Relaxed surfaces of Y3C2 (C2/m)

Miller indices refer to the conventional cell with roughly a = 6.2 Å, b = 10.8 Å, c = 6.2 Å, beta = 109.5°. A slab's termination, or an adsorbate's site, needn't be the most stable one. Unless it was free, the lattice is the bulk crystal's, which may come from another functional.

A (10-1) slab (16 C and 24 Y atoms, net moment 7.8 μB), relaxed in r2SCAN:
40
Lattice="7.2692 0 0 0 10.9184 0 0 0 23.342" pbc="T T F"
Y 1.984 3.801 7.646
Y 1.984 7.117 7.646
Y 5.15 0 7.82
C 3.561 1.833 7.917
Y 5.382 3.755 7.939
Y 5.382 7.163 7.939
C 3.561 9.086 7.917
Y 1.95 0 7.963
C 0.086 5.459 7.953
C 3.622 5.459 7.981
C 5.449 0 10.234
Y 3.712 1.748 10.26
Y 7.169 5.459 10.318
Y 3.712 9.171 10.26
C 1.813 0 10.365
C 5.486 3.646 10.39
C 5.486 7.272 10.39
Y 7.167 1.723 10.506
Y 3.815 5.459 10.451
Y 7.167 9.196 10.506
Y 5.564 3.736 12.836
Y 5.564 7.182 12.836
Y 1.646 0 12.891
Y 5.562 0 13.024
C 7.246 1.813 12.952
C 3.649 5.459 12.977
C 7.246 9.105 12.952
Y 1.75 3.711 13.082
C 0.013 5.459 13.108
Y 1.75 7.207 13.082
C 1.84 0 15.361
C 5.375 0 15.389
Y 0.08 1.704 15.403
C 1.901 3.627 15.425
Y 3.512 5.459 15.379
C 1.901 7.292 15.425
Y 0.08 9.215 15.403
Y 0.312 5.459 15.522
Y 3.478 1.658 15.696
Y 3.478 9.26 15.696

A (131) slab (16 C and 24 Y atoms, net moment 7.8 μB), relaxed in r2SCAN:
40
Lattice="8.1346 0 0 3.2763 9.8061 0 0 0 23.2935" pbc="T T F"
Y 5.98 6.259 7.665
Y 4.436 9.188 7.659
C 6.975 0.408 7.947
Y 4.593 1.106 7.873
Y 7.535 2.759 7.912
C 5.371 3.807 7.924
Y 3.142 4.629 7.909
Y 9.42 7.917 7.933
C 6.878 8.586 7.948
C 3.723 6.966 7.956
Y 6.844 0.473 10.29
C 4.496 1.233 10.337
C 7.764 2.871 10.324
Y 5.286 3.546 10.262
C 2.856 4.505 10.331
Y 8.631 5.238 10.45
Y 3.503 6.881 10.408
C 9.367 7.743 10.379
Y 7.101 8.677 10.353
Y 2.099 2.175 10.485
Y 2.78 4.568 12.844
Y 9.312 7.632 12.809
Y 4.31 1.129 12.94
C 2.044 2.063 12.914
Y 7.908 2.925 12.885
C 8.555 5.301 12.962
Y 6.125 6.26 13.031
C 3.647 6.936 12.969
C 6.914 8.573 12.957
Y 4.567 9.333 13.004
C 4.533 1.22 15.345
C 7.688 2.841 15.338
C 4.436 9.399 15.346
Y 1.991 1.889 15.361
Y 8.269 5.177 15.384
C 6.04 5.999 15.369
Y 3.876 7.047 15.382
Y 6.818 8.7 15.421
Y 6.975 0.618 15.634
Y 5.431 3.547 15.628

A (010) slab (8 C and 12 Y atoms, net moment 3.7 μB), relaxed in r2SCAN:
20
Lattice="6.3231 0 0 -2.1371 5.9429 0 0 0 24.3861" pbc="T T F"
Y 0.843 1.63 7.825
Y 3.343 4.313 7.825
C -1.069 2.971 7.979
C 0 0 9.366
C 2.093 2.971 9.359
Y 4.28 1.534 9.472
Y -0.094 4.409 9.472
Y 0.965 1.662 11.177
Y 3.221 4.281 11.177
C -1.069 2.971 11.396
C 2.093 2.971 12.99
Y 4.127 1.662 13.209
Y 0.059 4.281 13.209
Y 1.118 1.534 14.914
Y 3.068 4.409 14.914
C 3.162 0 15.02
C -1.069 2.971 15.027
C 2.093 2.971 16.407
Y 4.005 1.63 16.561
Y 0.181 4.313 16.561

A (20-1) slab (16 C and 24 Y atoms, net moment 5.3 μB), relaxed in r2SCAN with the first 16 atoms held:
40
Lattice="8.1346 0 0 -0.8071 8.0944 0 0 0 27.0742" pbc="T T F"
C 6.098 1.843 11.635
C 0.41 4.546 11.635
C 2.844 7.235 11.635
Y 2.766 4.86 12.299
Y 0.225 2.11 12.505
Y 5.25 7.662 12.505
C -0.409 7.734 13.193
Y -0.235 5.264 13.881
Y 2.066 7.806 13.881
Y 5.358 2.514 14.087
C 5.279 0.139 14.751
C 7.713 2.827 14.751
C 2.026 5.53 14.751
Y 7.635 0.452 15.415
Y 1.985 3.254 15.62
Y 4.287 5.797 15.62
Y 2.328 0.285 7.703
Y 7.275 5.749 7.703
Y 4.515 3.277 8.01
C 4.364 0.98 8.607
C 6.786 3.654 8.607
C 1.179 6.296 8.623
Y 6.748 1.255 9.187
Y 1.203 3.907 9.443
Y 3.559 6.51 9.443
C 3.616 4.091 10.057
Y 3.782 1.574 10.826
Y 6.137 4.175 10.826
Y 0.461 6.946 10.951
C 4.497 3.293 16.406
Y 4.649 0.844 17.034
Y 6.949 3.384 17.034
Y 1.205 6.273 17.271
C -0.668 7.969 17.719
C 7.18 0.864 17.808
C 1.224 3.806 17.804
C 3.662 6.499 17.804
Y 3.564 4.137 18.431
Y 1.072 1.737 18.81
Y 5.705 6.855 18.81

A (001) slab (16 C and 24 Y atoms, net moment 4.3 μB), relaxed in r2SCAN:
40
Lattice="6.3086 0 0 -0.0291 10.9436 0 0 0 27.1859" pbc="T T F"
C 4.743 2.76 8.226
Y 3.745 4.487 9.221
Y 3.747 1.053 9.298
Y 0.425 2.774 9.275
Y 0.488 10.068 9.322
Y 0.509 6.446 9.404
Y 3.598 8.249 9.406
C 5.745 8.277 10.501
C 2.531 10.018 10.528
C 5.837 0.858 10.611
C 5.82 4.68 10.636
C 2.577 6.47 10.55
C 2.603 2.753 10.702
Y 1.52 0.877 11.982
Y 4.679 2.884 11.966
Y 1.679 4.569 11.98
Y 4.633 6.307 12.006
Y 1.468 8.364 12.032
Y 4.825 10.123 12.026
C 3.678 4.683 13.584
C 0.46 9.96 13.602
Y 5.796 0.815 15.22
Y 2.646 2.822 15.204
Y 5.621 4.519 15.16
Y 2.669 6.278 15.154
Y 5.813 8.335 15.18
Y 2.459 10.073 15.206
C 1.564 0.946 16.484
C 4.638 2.84 16.575
C 1.56 8.173 16.635
C 4.626 9.963 16.55
C 1.607 4.624 16.658
C 4.701 6.365 16.684
Y 0.54 6.394 17.78
Y 3.629 8.197 17.782
Y 3.741 0.924 17.911
Y 0.419 2.646 17.887
Y 3.649 4.574 17.864
Y 0.393 10.155 17.965
C 5.732 0.939 18.96

A (20-1) slab (64 C and 96 Y atoms, net moment 17.2 μB), relaxed in r2SCAN:
160
Lattice="8.1346 0 0 3.2284 32.3777 0 0 0 27.7624" pbc="T T F"
Y 1.627 4.237 8.224
Y 4.456 1.322 8.288
Y 4.81 9.347 8.259
Y 2.503 12.036 8.317
Y 3.232 20.103 8.277
Y 6.555 25.663 8.294
Y 4.203 28.296 8.329
Y 7.541 6.919 8.624
Y 8.499 15.009 8.628
Y 5.926 17.692 8.628
Y 9.217 23.115 8.623
Y 10.222 31.283 8.637
C 7.735 4.583 9.222
C 5.218 7.26 9.195
C 8.625 12.7 9.229
C 6.269 15.41 9.215
C 3.677 18.091 9.222
C 9.414 20.83 9.215
C 6.985 23.606 9.207
C 4.506 26.192 9.234
C 10.322 28.963 9.234
C 2.363 2.157 9.296
C 2.811 9.946 9.25
C 7.913 31.674 9.275
C 3.405 3.144 9.365
Y 5.271 4.798 9.817
Y 6.219 13.074 9.812
Y 7.943 29.261 9.804
Y 7.051 20.957 9.95
Y 7.987 2.131 10.016
Y 2.738 7.582 10.009
Y 8.556 10.195 10.043
Y 3.652 15.732 10.011
Y 4.497 23.791 10.008
Y 10.273 26.391 10.026
Y 9.346 18.291 10.133
Y 5.439 31.974 10.052
C 6.871 18.593 10.588
C 10.208 23.956 10.64
C 11.137 32.102 10.65
C 8.462 7.738 10.674
C 9.409 15.809 10.688
Y 5.932 7.788 11.404
Y 9.183 13.37 11.439
Y 6.874 16.061 11.422
Y 10.037 21.435 11.432
Y 7.677 24.039 11.419
Y 8.285 5.248 11.452
Y 3.536 10.598 11.536
Y 5.238 26.808 11.531
Y 10.894 29.555 11.458
Y 8.583 32.134 11.513
Y 4.499 18.731 11.554
Y 2.847 2.59 11.738
C 5.995 5.456 12.161
C 6.86 13.581 12.186
C 7.736 21.75 12.229
C 5.257 24.397 12.247
C 8.529 29.793 12.154
C 2.928 0.16 12.281
C 0.423 2.847 12.279
C 3.558 8.171 12.266
C 1.151 10.872 12.27
C 4.432 16.276 12.29
C 2.003 19.011 12.302
C 2.837 27.1 12.254
Y 0.535 0.465 12.907
Y 1.243 8.529 12.894
Y 2.128 16.648 12.905
Y 2.937 24.736 12.875
Y 7.699 19.401 13.011
Y 6.911 11.334 13.091
Y 4.624 13.91 13.062
Y 8.581 27.538 13.083
Y 6.266 30.092 13.086
Y 6.141 3.24 13.205
Y 3.824 5.78 13.209
Y 5.482 21.988 13.156
C 4.407 11.368 13.779
C 6.099 27.59 13.77
C 3.679 3.356 13.903
C 5.266 19.521 13.862
Y 4.282 8.956 14.463
Y 1.97 11.483 14.469
Y 5.062 17.047 14.533
Y 2.79 19.579 14.492
Y 5.952 25.148 14.453
Y 3.638 27.694 14.461
Y 3.515 0.852 14.585
Y 1.202 3.406 14.577
Y 7.566 14.268 14.732
Y 8.489 22.348 14.695
Y 6.859 6.204 14.784
Y 9.245 30.474 14.761
C 6.951 3.847 15.41
C 4.546 6.556 15.41
C 7.697 11.899 15.389
C 5.213 14.574 15.387
C 8.559 20.023 15.393
C 6.17 22.744 15.369
C 9.352 28.095 15.388
C 6.85 30.783 15.391
C 1.255 1.155 15.522
C 2.104 9.271 15.51
C 2.815 17.298 15.48
C 3.764 25.465 15.471
Y 5.266 12.159 15.925
Y 6.93 28.348 15.925
Y 4.557 4.141 16.137
Y 6.189 20.308 16.056
Y 7.025 1.388 16.208
Y 7.953 9.494 16.22
Y 2.782 14.987 16.154
Y 8.613 17.598 16.18
Y 3.81 23.128 16.226
Y 9.608 25.673 16.188
Y 4.425 31.188 16.155
Y 2.17 6.947 16.268
C 7.772 6.99 17.006
C 8.381 15.031 16.983
C 9.42 23.189 16.963
C 10.002 31.217 17.024
Y 7.669 4.54 17.638
Y 8.269 12.62 17.638
Y 5.927 15.162 17.591
Y 9.284 20.726 17.585
Y 7 23.322 17.607
Y 9.92 28.794 17.648
Y 7.567 31.342 17.616
Y 5.362 7.15 17.671
Y 2.843 9.944 17.849
Y 3.442 17.875 17.816
Y 4.482 26.115 17.836
Y 1.844 1.68 17.871
C 4.722 11.601 18.3
C 6.35 27.789 18.3
C 7.593 1.992 18.432
C 5.286 4.775 18.425
C 8.521 10.162 18.443
C 5.768 12.586 18.366
C 3.468 15.471 18.375
C 9.207 18.176 18.402
C 6.909 20.962 18.387
C 4.524 23.665 18.436
C 10.16 26.344 18.419
C 7.394 28.771 18.371
C 5.094 31.651 18.395
C 2.888 7.471 18.476
Y 8.704 7.826 19.048
Y 9.286 15.863 19
Y 10.334 23.988 19.007
Y 10.919 32.041 19.03
Y 5.573 2.664 19.33
Y 7.191 18.865 19.296
Y 3.285 5.376 19.409
Y 6.498 10.515 19.447
Y 3.675 13.436 19.355
Y 4.917 21.574 19.369
Y 8.13 26.675 19.413
Y 5.308 29.617 19.374
